Relaxed surfaces of Sc7In3S12 (P-1)

Miller indices refer to the conventional cell with roughly a = 6.4 Å, b = 6.4 Å, c = 13.8 Å, alpha = 94.4°, beta = 94.4°, gamma = 120.0°. A slab's termination, or an adsorbate's site, needn't be the most stable one. Unless it was free, the lattice is the bulk crystal's, which may come from another functional.

A (001) slab (6 In, 24 S and 14 Sc atoms), relaxed in r2SCAN+rVV10:
44
Lattice="6.4016 0 0 -0.0089 11.0857 0 0 0 28.514" pbc="T T F"
In 1.104 2.024 7.985
In 4.223 7.265 7.976
In 4.251 11.083 7.959
S 2.149 0.061 9.806
S 5.349 1.854 9.827
S 5.34 5.58 9.814
S 2.16 7.435 9.85
S 5.318 9.279 9.821
S 2.136 3.717 9.858
Sc 0.024 7.404 11.247
Sc 6.39 0.025 11.312
Sc 3.195 1.905 11.301
Sc 0.014 3.742 11.272
Sc 3.218 5.587 11.254
Sc 3.202 9.243 11.296
S 4.221 0.036 12.735
S 1.091 1.828 12.733
S 4.309 3.781 12.73
S 1.018 5.577 12.721
S 4.319 7.381 12.724
S 1.09 9.314 12.727
Sc 5.345 5.582 14.247
Sc 2.142 0.026 14.267
S 0.067 0.032 15.793
S 3.178 1.828 15.784
S 6.396 3.78 15.781
S 3.266 5.573 15.779
S 6.388 7.38 15.787
S 3.159 9.313 15.79
Sc 1.071 1.866 17.242
Sc 4.291 3.704 17.213
Sc 1.097 5.584 17.202
Sc 4.276 7.451 17.218
Sc 4.268 0.022 17.259
Sc 1.053 9.291 17.267
S 2.147 0.029 18.7
S 5.351 1.892 18.656
S 2.137 3.755 18.687
S 5.338 5.548 18.708
S 2.16 7.416 18.693
S 5.318 9.26 18.664
In 6.383 3.585 20.529
In 3.255 9.429 20.538
In 3.227 5.612 20.555

A (-212) slab (12 In, 48 S and 28 Sc atoms), relaxed in r2SCAN+rVV10 with the first 29 atoms held:
88
Lattice="11.0835 0 0 -1.8705 14.6306 0 0 0 27.1655" pbc="T T F"
S 3.669 12.799 11.609
S -0.07 12.828 11.685
S 7.413 12.831 11.687
Sc 0 0 12.093
S 1.8 1.8 12.5
S 9.283 1.802 12.501
S 5.544 1.832 12.578
Sc -0.001 3.548 12.997
Sc 3.691 3.546 12.989
Sc 7.395 3.549 12.987
S 1.838 5.275 13.448
S 5.555 5.306 13.435
In 3.672 8.378 13.408
S 9.239 5.284 13.469
In 7.378 7.902 13.583
S 1.835 10.528 13.718
S 5.518 10.519 13.697
S 9.202 10.497 13.731
In 0.001 7.425 13.758
Sc -0.018 12.258 14.176
Sc 3.674 12.255 14.168
Sc 7.362 12.254 14.179
S 9.213 13.971 14.588
S 1.874 14.003 14.666
S 5.473 14.001 14.664
Sc 5.544 1.173 15.072
S 3.743 2.975 15.48
S 7.343 2.972 15.479
S 0.004 3.005 15.557
S 5.5 8.756 7.149
In 4.179 6.507 7.374
S 1.928 8.241 7.764
S 9.226 8.195 7.779
Sc 3.689 9.942 8.347
Sc 7.441 9.851 8.325
Sc -0.053 9.809 8.357
S 9.248 11.542 8.642
S 1.892 11.72 8.656
S 5.468 11.778 8.728
S 3.789 0.751 9.241
S 7.295 0.768 9.238
Sc 3.688 13.585 9.259
S -0.009 0.625 9.661
Sc 1.832 2.246 10.084
Sc 5.537 2.276 10.126
Sc 9.246 2.265 10.086
In 9.188 7.018 10.192
In 1.794 6.962 10.263
S 0.002 4.009 10.386
S 7.375 4.047 10.441
S 3.684 4.022 10.455
In 5.507 6.103 10.639
S 0.008 9.329 10.783
S 7.341 9.328 10.76
S 3.674 9.363 10.779
Sc 9.207 11.085 11.119
Sc 1.794 11.12 11.161
Sc 5.559 11.111 11.174
Sc 1.872 4.716 15.941
Sc 5.54 4.7 16.009
Sc 9.22 4.695 15.959
S 7.416 6.438 16.443
In 9.151 9.642 16.44
S 0.002 6.433 16.456
S 3.677 6.449 16.473
In 1.938 9.635 16.599
S -0.018 11.753 16.717
S 7.358 11.77 16.737
S 3.635 11.799 16.813
In 5.486 8.588 16.871
Sc 9.19 13.518 17.026
Sc 1.811 13.611 17.081
Sc 5.541 13.577 17.077
S 5.551 0.534 17.525
S 9.326 0.407 17.919
Sc 0.015 2.217 17.881
S 1.732 0.372 17.977
S 1.81 3.994 18.455
S 9.309 3.996 18.49
S 5.543 4.173 18.529
Sc 0.028 5.767 18.839
Sc 7.38 5.8 18.826
Sc 3.732 5.841 18.855
S 5.62 7.516 19.449
In 0.265 9.166 19.617
In 7.634 9.396 19.746
S 9.271 7.224 19.838
S 1.832 7.096 19.933

A (01-1) slab (9 In, 36 S and 21 Sc atoms), relaxed in r2SCAN+rVV10:
66
Lattice="6.4029 0 0 -2.1593 14.0995 0 0 0 31.4639" pbc="T T F"
S 4.342 9.096 7.342
Sc -0.036 10.217 8.092
S 1.925 11.668 8.203
In 5.08 6.779 8.453
S 2.303 0.568 9.041
S 1.023 8.323 9.225
Sc 3.173 9.876 9.48
S -0.094 3.217 9.628
Sc 4.279 1.858 9.68
S -1.081 11.225 10.048
Sc 1.038 12.699 10.36
In 2.162 5.992 10.455
S 3.167 14.094 10.85
S 4.218 7.982 10.954
Sc 1.075 1.467 11.081
Sc -0.029 9.32 11.451
S 3.207 2.879 11.616
S 2.082 10.718 11.688
In 5.455 4.606 11.793
S -0.005 13.697 12.526
S 1.075 7.443 12.768
Sc 4.276 0.938 13.027
Sc 3.182 8.861 13.148
S -0.002 2.348 13.311
S -1.103 10.225 13.593
In 2.171 5.05 14.043
S 3.203 13.156 14.414
S 4.241 6.939 14.559
Sc 1.074 0.488 14.716
Sc -0.018 8.333 14.944
S 3.211 1.867 15.144
S 2.175 9.739 15.325
In 5.33 4.166 15.732
Sc 4.25 11.216 15.732
S -0.078 12.693 16.139
S 1.045 6.465 16.32
Sc 4.274 -0.001 16.52
Sc 3.183 7.844 16.748
S 0.015 1.394 16.905
S -1.106 9.276 17.05
In 2.085 3.282 17.421
S 3.2 12.207 17.871
S 4.259 5.984 18.153
Sc -1.085 13.571 18.316
Sc -0.019 7.394 18.437
S 3.181 0.89 18.695
S 2.102 8.735 18.938
In 5.204 3.727 19.67
S 1.049 5.454 19.848
S 0.015 11.714 19.776
Sc 2.126 13.112 20.013
Sc 3.181 6.866 20.383
S 0.038 0.35 20.51
S -1.07 8.338 20.614
In 2.094 2.341 21.009
Sc 1.059 9.732 21.104
S 3.178 11.207 21.416
S 4.351 5.116 21.836
Sc -0.023 6.474 21.784
Sc -1.076 12.556 21.984
S 3.233 0.01 22.239
S 1.953 7.765 22.423
In 5.58 1.553 23.011
S 0.172 10.764 23.261
Sc 2.133 12.215 23.372
S 4.158 13.335 24.121

A (-213) slab (12 In, 48 S and 28 Sc atoms), relaxed in r2SCAN+rVV10 with the first 44 atoms held:
88
Lattice="11.0835 0 0 3.6731 16.0815 0 0 0 23.7764" pbc="T T F"
S 5.518 10.634 10.16
S 9.202 10.619 10.198
S 12.918 10.647 10.179
In 3.672 8.477 10.273
Sc 3.674 12.427 10.302
Sc 7.362 12.428 10.313
Sc 11.066 12.431 10.31
S 9.213 14.191 10.396
Sc 0 0 10.533
In 7.378 8.041 10.533
S 5.473 14.235 10.466
S 12.957 14.237 10.467
S 1.8 1.844 10.599
S 9.283 1.847 10.6
S 5.544 1.89 10.67
Sc 3.691 3.65 10.757
Sc 7.395 3.653 10.753
Sc 11.083 3.654 10.764
In 11.084 7.605 10.793
S 1.838 5.435 10.887
S 9.239 5.447 10.906
S 5.555 5.463 10.868
S 3.662 12.323 12.908
S 11.061 12.338 12.87
S 7.378 12.351 12.89
In 9.216 10.181 12.983
Sc 5.526 14.135 13.02
Sc 9.217 14.131 13.012
Sc 12.905 14.132 13.023
S 3.673 15.895 13.106
Sc 5.544 1.704 13.243
In 12.922 9.745 13.243
S 7.417 15.941 13.177
S 11.017 15.939 13.176
S 7.343 3.548 13.31
S 3.743 3.551 13.31
S 11.087 3.594 13.38
Sc 1.855 5.358 13.464
Sc 5.543 5.358 13.474
Sc 9.234 5.354 13.467
In 5.544 9.309 13.503
S 7.382 7.139 13.597
S 3.699 7.151 13.616
S 11.098 7.167 13.579
S 11.036 9.283 6.895
In 9.457 7.183 7.337
S 7.42 9.028 7.408
S 3.671 8.942 7.546
S 3.811 0.221 7.564
S 7.296 0.212 7.608
Sc 5.469 10.673 7.717
Sc 9.214 10.745 7.702
Sc 12.976 10.698 7.706
S 3.685 12.415 7.713
S 7.435 12.589 7.716
S 10.994 12.626 7.754
In 1.689 5.837 7.899
Sc 9.22 14.494 7.946
S 11.077 0.169 8.016
In 5.656 5.903 7.974
Sc 9.21 1.825 8.148
S 11.121 3.601 8.114
Sc 1.867 1.79 8.152
Sc 5.559 1.885 8.182
S 3.68 3.693 8.155
S 7.394 3.652 8.16
S 5.536 14.093 15.622
S 12.906 14.133 15.616
Sc 3.658 15.901 15.595
Sc 7.35 15.996 15.625
Sc 11.09 15.96 15.629
S 9.18 14.185 15.662
S 5.55 1.535 15.76
Sc 11.08 3.291 15.83
In 3.561 11.883 15.802
In 7.528 11.948 15.878
S 9.307 5.16 16.022
S 1.781 5.197 16.06
S 5.532 5.371 16.063
Sc 11.087 7.041 16.074
Sc 3.748 7.112 16.059
Sc 7.324 7.087 16.07
S 1.732 1.483 16.213
S 9.331 1.492 16.169
S 5.546 8.844 16.231
S 12.88 8.758 16.368
In 10.843 10.603 16.439
S 9.264 8.503 16.881

A (1-22) slab (12 In, 48 S and 28 Sc atoms), relaxed in r2SCAN+rVV10 with the first 29 atoms held:
88
Lattice="11.0912 0 0 -1.8431 14.6084 0 0 0 27.2235" pbc="T T F"
S 9.25 12.958 11.631
S 1.904 12.928 11.706
S 5.503 12.927 11.706
Sc 3.705 11.128 12.121
S 1.906 9.329 12.536
S 5.505 9.327 12.536
S 9.251 9.298 12.611
Sc 0.013 7.587 13.028
Sc 3.706 7.579 13.035
Sc 7.398 7.588 13.027
In 3.698 2.776 13.413
S 9.254 5.819 13.504
S 1.845 5.857 13.496
S 5.567 5.857 13.498
In 7.399 3.244 13.612
S 1.863 0.63 13.727
S 9.232 0.63 13.725
S 5.545 0.668 13.72
In 0.01 3.711 13.811
Sc 1.852 13.509 14.195
Sc 5.558 13.508 14.197
Sc 9.25 13.516 14.189
S 3.705 11.797 14.612
S -0.042 11.767 14.687
S 7.45 11.768 14.687
Sc 9.251 9.968 15.102
S -0.04 8.167 15.518
S 7.452 8.169 15.518
S 3.706 8.138 15.593
S 5.503 2.499 7.263
In 4.031 4.663 7.33
S 1.935 2.83 7.745
S 9.222 2.788 7.694
Sc 3.749 1.113 8.316
Sc 7.368 1.212 8.336
Sc -0.009 1.32 8.388
S -0.098 14.018 8.67
S 7.493 14.043 8.705
S 3.741 14.077 8.739
S 7.524 10.347 9.244
S -0.097 10.378 9.288
Sc 9.234 12.162 9.284
S 3.689 10.488 9.693
In 9.185 4.068 10.077
Sc 1.801 8.885 10.126
Sc 5.578 8.929 10.118
Sc 9.28 8.791 10.161
In 1.818 4.117 10.264
S 3.727 7.131 10.441
S 0.033 7.104 10.491
S 7.36 7.096 10.482
In 5.498 5.032 10.625
S 3.676 1.773 10.74
S 0.014 1.821 10.816
S 7.408 1.817 10.766
Sc 1.881 0.02 11.176
Sc 5.559 0.053 11.151
Sc 9.207 0.06 11.203
Sc 1.82 6.435 15.986
Sc 5.578 6.438 15.993
Sc 9.26 6.443 16.044
In 9.213 1.514 16.524
S 3.705 4.688 16.494
S 7.387 4.711 16.509
In 1.874 1.535 16.584
S 0.032 4.738 16.587
S 1.809 14.015 16.766
S 5.594 14.001 16.753
S 9.244 13.994 16.768
In 5.502 2.576 16.984
Sc 0.054 12.164 17.098
Sc 7.357 12.162 17.099
Sc 3.704 12.304 17.051
S 9.252 10.63 17.558
Sc 3.713 8.936 17.909
S 1.976 10.765 17.965
S 5.438 10.769 17.979
S 5.453 7.104 18.549
S 9.201 7.112 18.517
S 1.956 7.172 18.499
Sc 3.679 5.273 18.891
Sc 7.434 5.413 18.883
Sc -0.028 5.545 18.937
In 0.274 2.102 19.519
S 5.611 3.756 19.585
In 7.571 1.831 19.831
S 9.266 3.945 19.871
S 1.764 4.166 20.058

A (112) slab (12 In, 48 S and 28 Sc atoms), relaxed in r2SCAN+rVV10 with the first 44 atoms held:
88
Lattice="11.0857 0 0 -0.0262 16.0745 0 0 0 23.7854" pbc="T T F"
S 3.693 0.341 10.161
S 7.374 0.33 10.179
S 0.009 0.359 10.194
In 1.843 2.5 10.271
Sc 1.82 14.622 10.314
Sc 5.51 14.623 10.305
Sc 9.2 14.618 10.311
S 11.054 12.859 10.397
In 5.522 2.932 10.537
Sc 5.509 10.969 10.537
S 3.709 12.816 10.468
S 7.311 12.814 10.47
S 3.707 9.123 10.605
S 7.309 9.122 10.606
S 11.05 9.079 10.677
In 9.201 3.364 10.804
Sc 1.818 7.319 10.764
Sc 5.508 7.315 10.769
Sc 9.198 7.315 10.76
S 3.67 5.533 10.895
S 7.351 5.523 10.914
S 11.035 5.504 10.88
S 1.802 14.702 12.89
S 5.523 14.732 12.905
S 9.207 14.713 12.872
In 7.383 0.798 12.981
Sc 3.654 12.917 13.022
Sc 7.361 12.92 13.025
Sc 11.05 12.921 13.016
S 5.509 11.157 13.108
In 11.062 1.23 13.248
Sc 11.049 9.267 13.248
S 1.765 11.113 13.181
S 9.249 11.114 13.179
S 1.763 7.42 13.317
S 9.248 7.421 13.316
S 5.504 7.377 13.388
In 3.656 1.662 13.515
Sc 3.652 5.614 13.471
Sc 7.359 5.617 13.474
Sc 11.048 5.613 13.48
S 1.806 3.821 13.625
S 5.49 3.802 13.591
S 9.211 3.832 13.606
S 9.157 1.632 6.811
S 1.846 1.973 7.504
S 5.605 2.007 7.495
In 7.746 3.745 7.526
S 1.712 10.758 7.58
S 9.301 10.767 7.614
Sc 7.322 0.167 7.685
Sc 0.004 0.312 7.713
Sc 3.725 0.301 7.722
S 1.727 14.505 7.705
S 5.463 14.588 7.729
S 9.294 14.435 7.759
In 3.829 5.09 7.934
Sc 11.057 12.564 7.948
In 10.971 5.11 7.955
S 5.518 10.791 8.02
S 5.484 7.354 8.119
S 1.816 7.282 8.162
S 9.218 7.325 8.168
Sc 7.385 9.141 8.154
Sc 11.041 9.103 8.193
Sc 3.65 9.166 8.155
Sc 1.823 11.07 15.631
Sc 5.517 11.133 15.592
Sc 9.173 11.095 15.631
S 7.34 12.911 15.617
S 3.657 12.954 15.623
S -0.011 12.882 15.667
Sc 5.501 7.672 15.838
S 11.04 9.444 15.765
In 5.587 15.126 15.831
In 1.644 15.146 15.852
S 7.264 5.8 16.026
Sc 5.495 3.849 16.073
Sc 1.774 3.86 16.064
Sc 9.262 3.995 16.101
S 0.01 5.648 16.056
S 3.746 5.731 16.081
S 3.761 9.478 16.206
S 7.258 9.468 16.171
In 8.838 0.416 16.26
S 3.652 2.188 16.281
S 10.979 2.154 16.29
S 7.428 2.529 16.975

A (110) slab (12 In, 48 S and 28 Sc atoms), relaxed in r2SCAN+rVV10 with the first 38 atoms held:
88
Lattice="11.0857 0 0 -0.0313 13.7819 0 0 0 29.3625" pbc="T T F"
S 11.08 0.187 12.228
S 3.735 0.176 12.31
S 7.337 0.176 12.312
S 1.806 7.926 12.427
S 5.49 7.896 12.404
S 9.211 7.929 12.406
In 7.383 4.894 13.025
In 11.062 5.396 13.1
Sc 5.504 12.287 13.1
In 3.656 5.898 13.176
S 1.828 2.863 13.795
S 5.549 2.896 13.797
S 9.233 2.866 13.774
S 3.702 10.617 13.888
S 7.304 10.616 13.89
S 11.044 10.605 13.973
Sc 3.68 1.273 14.618
Sc 7.387 1.278 14.62
Sc 11.076 1.275 14.611
Sc 1.813 9.021 14.744
Sc 9.193 9.016 14.743
Sc 5.503 9.019 14.751
S 5.504 13.471 15.39
S 1.76 13.459 15.474
S 9.244 13.46 15.472
S 3.665 7.431 15.568
S 7.346 7.428 15.589
S 11.03 7.398 15.566
In 1.838 4.396 16.187
In 5.517 4.898 16.262
In 9.196 5.4 16.337
Sc 11.044 11.789 16.262
S 3.688 2.368 16.935
S 0.004 2.398 16.959
S 7.369 2.365 16.956
S 1.758 10.118 17.052
S 5.499 10.107 17.134
S 9.243 10.119 17.05
S 1.862 3.45 7.326
S 9.214 3.43 7.31
S 5.543 3.504 7.333
Sc 3.734 2.142 8.391
Sc 7.34 2.129 8.373
Sc -0.001 2.207 8.392
S 1.769 0.494 9.196
S 9.313 0.487 9.18
S 5.542 0.587 9.168
In 1.866 5.258 9.246
In 9.236 5.295 9.167
In 5.507 5.291 9.256
Sc 11.055 12.633 10.145
S 1.702 10.829 10.49
S 9.29 10.864 10.516
S 3.676 3.367 10.579
S 7.408 3.37 10.574
S 11.074 3.394 10.607
S 5.516 11.048 10.884
Sc 5.528 1.727 11.411
Sc 1.871 1.746 11.462
Sc 9.21 1.712 11.46
Sc 11.022 9.549 11.708
Sc 3.646 9.613 11.65
Sc 7.389 9.583 11.664
Sc 1.847 0.682 17.712
Sc 5.557 0.745 17.655
Sc 9.19 0.711 17.698
Sc 3.622 8.548 17.9
Sc 7.37 8.582 17.903
Sc 11.052 8.568 17.951
S 11.032 13.029 18.479
S 1.817 6.927 18.784
S 5.505 6.901 18.755
S 9.171 6.925 18.788
S 7.258 13.212 18.846
S 3.761 13.248 18.872
Sc 5.493 11.443 19.218
In 3.628 5.036 20.116
In 11.073 5.004 20.107
In 7.344 5 20.195
S 11.038 9.707 20.194
S 3.724 9.8 20.167
S 7.266 9.808 20.182
Sc 5.495 8.087 20.97
Sc 1.76 8.152 20.971
Sc 9.24 8.165 20.989
S 3.632 6.845 22.036
S 11.037 6.79 22.029
S 7.365 6.864 22.052

A (1-23) slab (12 In, 48 S and 28 Sc atoms), relaxed in r2SCAN+rVV10 with the first 44 atoms held:
88
Lattice="11.0912 0 0 3.7018 16.048 0 0 0 23.7896" pbc="T T F"
S 1.862 2.046 10.166
S 9.23 2.047 10.164
S 5.543 2.085 10.165
Sc 3.694 0.26 10.304
Sc 7.4 0.259 10.305
Sc 11.092 0.269 10.299
In 3.696 4.214 10.256
S 9.248 14.549 10.396
In 7.398 4.636 10.538
Sc 3.703 12.66 10.538
S 5.502 14.505 10.464
S 12.994 14.506 10.464
S 5.504 10.814 10.611
S 12.996 10.816 10.612
S 9.25 10.771 10.679
In 11.1 5.059 10.82
Sc 3.704 9.004 10.776
Sc 7.396 9.013 10.77
Sc 11.102 9.012 10.771
S 1.843 7.226 10.91
S 5.566 7.226 10.912
S 9.253 7.187 10.91
S 3.685 0.353 12.878
S 7.408 0.353 12.88
S 11.09 0.391 12.879
In 9.243 2.52 12.969
Sc 5.557 14.613 13.019
Sc 9.249 14.623 13.013
Sc 12.942 14.614 13.018
S 3.703 12.855 13.11
S 7.449 12.813 13.178
S 11.048 12.811 13.178
In 1.853 2.942 13.252
S 7.451 9.122 13.326
S 11.05 9.12 13.325
Sc 9.25 10.966 13.252
S 3.705 9.077 13.393
In 5.555 3.365 13.534
Sc 1.851 7.32 13.484
Sc 5.557 7.318 13.485
Sc 9.25 7.31 13.49
S 3.708 5.493 13.624
S 7.389 5.532 13.624
S 11.112 5.532 13.626
S 11.063 3.552 7.084
S 7.463 3.612 7.319
In 9.342 5.585 7.352
S 3.678 3.677 7.488
S 7.511 12.447 7.605
S 10.981 12.445 7.595
S 3.792 0.133 7.698
S 7.303 0.106 7.715
Sc 9.304 1.899 7.674
Sc 1.813 1.968 7.698
Sc 5.539 2.049 7.717
S 11.122 0.196 7.766
In 1.789 6.774 7.919
Sc 9.248 14.255 7.941
In 5.638 6.783 7.977
S 3.702 12.467 8.015
S 3.699 8.988 8.13
S 7.366 9.013 8.174
S 11.131 9.012 8.177
Sc 9.25 10.752 8.186
Sc 5.598 10.861 8.164
Sc 12.899 10.861 8.165
Sc 7.355 12.765 15.626
Sc 11.145 12.766 15.624
Sc 3.703 12.875 15.604
S 5.587 14.613 15.616
S 12.913 14.614 15.613
S 9.254 14.638 15.659
In 3.613 0.796 15.813
Sc 3.704 9.372 15.849
S 9.251 11.16 15.775
In 7.462 0.805 15.87
S 9.22 7.383 16.023
Sc 3.712 5.529 16.072
Sc 7.438 5.61 16.092
Sc 11.039 5.679 16.115
S 5.459 7.445 16.092
S 1.948 7.472 16.075
S 5.442 11.18 16.185
S 13.063 11.181 16.194
S 5.573 3.902 16.301
In 11 1.994 16.437
S 1.788 3.966 16.471
S 9.279 4.027 16.705

A (121) slab (18 In, 72 S and 42 Sc atoms), relaxed in r2SCAN+rVV10 with the first 54 atoms held:
132
Lattice="15.6309 0 0 -6.9617 15.4393 0 0 0 27.6301" pbc="T T F"
S 3.462 9.134 11.494
S -2.709 10.743 11.453
In 0.834 10.147 11.623
S 9.337 3.409 11.662
Sc -4.973 11.92 11.685
Sc 7.069 4.554 11.942
In 1.262 6.326 12.004
S 8.389 13.064 11.964
S -1.367 7.339 12.132
S 4.804 5.73 12.173
Sc -3.675 8.532 12.357
S 3.668 15.419 12.416
Sc 8.369 1.164 12.6
S 9.659 9.758 12.616
In 3.003 3.148 12.814
S -0.09 3.943 12.77
Sc 7.338 10.867 12.814
S 6.096 2.352 12.858
Sc 13.268 5.131 13.029
S 5.017 11.977 13.012
S 11.007 6.316 13.212
Sc 2.719 13.202 13.271
S 1.202 0.565 13.455
S 0.411 14.395 13.496
In -2.217 15.408 13.625
Sc 14.568 1.742 13.686
S 6.286 8.67 13.664
Sc 4.018 9.815 13.944
S 12.3 2.886 13.966
In -1.789 11.588 14.005
S -4.418 12.6 14.134
S 1.753 10.992 14.175
S 7.579 5.241 14.418
Sc 8.905 13.794 14.359
Sc 5.318 6.425 14.601
S 6.608 15.019 14.618
Sc 11.248 0.689 14.816
In -0.048 8.409 14.816
S -3.141 9.204 14.772
S 3.045 7.613 14.86
S 8.928 1.799 15.014
Sc 10.217 10.393 15.03
S 7.956 11.577 15.214
Sc 6.63 3.024 15.273
S 4.322 4.217 15.498
S -1.849 5.826 15.457
In 1.694 5.23 15.626
Sc 11.517 7.003 15.688
S 3.235 13.931 15.666
Sc 0.967 15.076 15.946
In 2.121 1.41 16.007
S 9.249 8.148 15.968
S -0.507 2.422 16.136
S 5.664 0.814 16.177
S 3.06 0.14 7.275
S 14.423 2.318 7.938
S -2.473 12.119 7.866
Sc 0.961 1.155 7.969
In 0.004 11.261 7.997
S 9.713 4.914 8.407
S -1.186 8.766 8.446
In 1.475 7.874 8.529
Sc -4.519 13.415 8.494
S 8.652 14.5 8.702
S 11.002 1.302 8.779
Sc 7.489 5.92 8.844
S 5.416 7.207 8.751
Sc 13.308 0.314 9.033
Sc -3.288 10.14 9.129
S 10.143 11.251 9.275
Sc 8.978 2.693 9.357
S 0.288 5.544 9.428
S 5.214 13.498 9.352
S 6.576 3.769 9.488
In 4.013 5.018 9.483
In 4.288 1.043 9.564
Sc -1.87 6.758 9.797
S 11.424 7.813 9.93
S 7.906 0.483 10.125
S 1.625 2.048 10.142
Sc 3.214 14.78 10.061
Sc -0.662 3.309 10.262
S 6.704 10.215 10.474
S 12.716 4.541 10.555
Sc 4.571 11.403 10.671
Sc 10.417 5.626 10.768
S 2.202 12.523 10.831
In -0.58 13.635 10.767
S -4.009 14.153 10.795
S 8.085 6.726 11.064
Sc -6.297 15.262 11.101
Sc 5.739 8 11.17
S 14.017 1.064 11.263
S 4.569 10.492 16.367
Sc 12.847 3.556 16.46
Sc 2.29 11.734 16.529
S 10.501 4.83 16.566
S 0.003 12.843 16.835
S -6.208 14.473 16.799
Sc 8.169 5.93 16.862
In -3.427 13.361 16.863
Sc 14.015 0.154 16.959
S 5.87 7.016 17.075
S 11.882 1.341 17.156
Sc 3.617 8.247 17.368
S 1.33 9.508 17.488
S -4.951 11.074 17.505
Sc 8.41 12.216 17.569
S 7.163 3.744 17.7
Sc 4.825 4.798 17.833
In -1.058 6.539 18.148
S 12.01 7.787 18.142
In -1.333 10.513 18.066
S 2.667 6.012 18.202
Sc 9.608 8.864 18.274
S 6.411 13.498 18.278
S 8.444 0.306 18.355
Sc 6.243 1.416 18.501
Sc 5.278 11.243 18.598
Sc 11.097 5.637 18.786
S 13.17 4.349 18.879
S 7.584 10.254 18.851
S 2.973 12.496 18.928
In 1.48 3.683 19.101
Sc 0.513 13.581 19.136
S 4.141 2.791 19.184
S 8.873 6.642 19.223
In 2.952 0.295 19.634
S 4.163 9.239 19.692
Sc 1.994 10.401 19.661
S -1.533 14.877 19.764
S -0.105 11.416 20.355

A (011) slab (9 In, 36 S and 21 Sc atoms), relaxed in r2SCAN+rVV10 with the first 38 atoms held:
66
Lattice="6.4029 0 0 -2.1529 15.5025 0 0 0 32.0804" pbc="T T F"
S 4.33 3.961 11.905
S -1.032 7.504 12.024
S 0.018 10.949 12.317
Sc 2.147 2.692 12.593
Sc 4.28 9.68 12.991
In -1.057 13.485 13.029
S -0.004 1.403 13.31
S 1.045 4.822 13.483
S 2.172 8.432 13.731
S 3.221 11.851 13.904
Sc 5.34 3.574 14.223
In 2.121 15.271 14.185
Sc 1.07 10.562 14.621
S 3.2 2.305 14.897
S 4.25 5.75 15.189
S -1.112 9.293 15.309
S -0.003 12.711 15.551
Sc 2.141 4.457 15.835
In 1.086 0.201 16.04
Sc 3.211 7.952 16.04
Sc 4.281 11.448 16.246
S 0.022 3.194 16.529
S 1.132 6.612 16.772
S 2.172 10.155 16.891
S 3.222 13.6 17.183
Sc 5.352 5.343 17.46
In 4.3 0.633 17.895
Sc 1.082 12.331 17.857
S 3.201 4.053 18.177
S 4.25 7.473 18.35
S -1.026 11.083 18.597
S 0.023 14.502 18.77
In 1.076 2.42 19.052
Sc 2.142 6.225 19.09
Sc 4.275 13.213 19.487
S 0.001 4.956 19.764
S 1.051 8.4 20.056
S 2.092 11.944 20.175
S 3.112 8.177 7.413
In 2.262 10.654 7.987
Sc 1.093 7.212 8.372
S 5.526 5.802 8.814
S 0.02 9.269 9.084
Sc 4.315 7.86 9.643
S 0.937 3.032 10.345
S 2.15 6.638 10.502
S 3.214 10.033 10.69
Sc 0.032 5.267 11.114
Sc 5.332 1.88 11.194
In 2.196 12.574 11.232
Sc 1.074 8.789 11.419
S 3.33 0.553 11.674
S 3.092 15.352 20.406
Sc 5.348 7.116 20.662
In 4.226 3.331 20.848
Sc 1.089 14.024 20.887
Sc -0.013 10.638 20.966
S 3.208 5.871 21.39
S 4.272 9.267 21.578
S -0.918 12.873 21.735
Sc 2.107 8.045 22.437
S -0.001 6.635 22.996
S 0.896 10.102 23.267
Sc -1.074 8.693 23.708
In 4.16 5.25 24.094
S 3.31 7.728 24.667
